Relaxed structures: P213 CoSi(100) on I41/amd Mo2N(001)

1 cell of CoSi(100) on 1 of Mo2N(001), with [010] along [100]; the film is strained by −2.8% and −2.8% in the plane and +2.5% along its normal. The learned potential PET-MAD placed the film on the substrate, for up to three pairs of terminations. DFT then relaxed up to 6 Å on each side of the interface, with the rest of the substrate held and the rest of the film rigid, and the same atoms of each slab alone.

The interface (12 Co, 12 Mo, 6 N and 12 Si atoms), relaxed in r2SCAN+rVV10:
42
Lattice="4.2552 0 0 0 4.2552 0 0 0 38.4" pbc="T T F"
N 4.229 2.052 7.206
Mo 2.103 2.256 7.501
Mo 4.241 4.224 7.549
Mo 2.104 0.007 9.258
Mo 4.226 2.08 9.376
N 2.089 2.107 9.498
Mo 4.221 0.022 11.303
N 2.077 0.001 11.384
Mo 2.145 2.131 11.568
Mo 0.008 2.123 13.238
N 4.245 0 13.402
Mo 2.115 4.236 13.462
N 4.249 2.089 15.299
Mo 2.125 2.165 15.275
Mo 4.223 4.196 15.501
Mo 2.115 4.237 17.173
Mo 4.235 1.959 17.433
N 2.101 2.065 17.354
Si 4.243 3.921 19.118
Co 2.139 2.861 19.202
Si 2.077 0.771 20.062
Co 0.018 1.685 20.141
Co 3.384 3.787 21.41
Si 1.296 2.938 21.48
Si 3.414 1.625 22.309
Co 1.25 0.768 22.364
Co 2.125 2.903 23.665
Si 4.211 3.755 23.725
Si 2.086 0.807 24.552
Co 4.253 1.664 24.603
Co 3.369 3.786 25.91
Si 1.287 2.928 25.964
Co 1.247 0.765 26.83
Si 3.417 1.618 26.788
Co 2.129 2.889 28.108
Si 4.218 3.75 28.188
Si 2.078 0.81 29.033
Co 4.25 1.662 29.013
Co 3.372 3.749 30.3
Si 1.275 2.907 30.544
Co 1.226 0.786 31.168
Si 3.354 1.593 31.239

The strained slab of P213 CoSi(100) alone (12 Co and 12 Si atoms), relaxed in r2SCAN+rVV10:
24
Lattice="4.2552 0 0 0 4.2552 0 0 0 25.6" pbc="T T F"
Co 1.983 2.953 6.849
Si 4.107 3.76 6.804
Si 1.922 0.827 7.492
Co 4.083 1.656 7.708
Si 1.118 2.973 9.005
Co 3.205 3.827 8.99
Co 1.061 0.798 9.907
Si 3.228 1.66 9.851
Co 1.935 2.936 11.213
Si 4.022 3.787 11.264
Si 1.899 0.841 12.095
Co 4.067 1.698 12.146
Si 1.1 2.962 13.507
Co 3.183 3.821 13.453
Si 3.23 1.652 14.331
Co 1.06 0.799 14.374
Co 1.942 2.923 15.652
Si 4.031 3.784 15.732
Si 1.891 0.844 16.576
Co 4.064 1.696 16.557
Co 3.186 3.783 17.844
Si 1.088 2.941 18.088
Co 1.039 0.82 18.711
Si 3.167 1.627 18.782
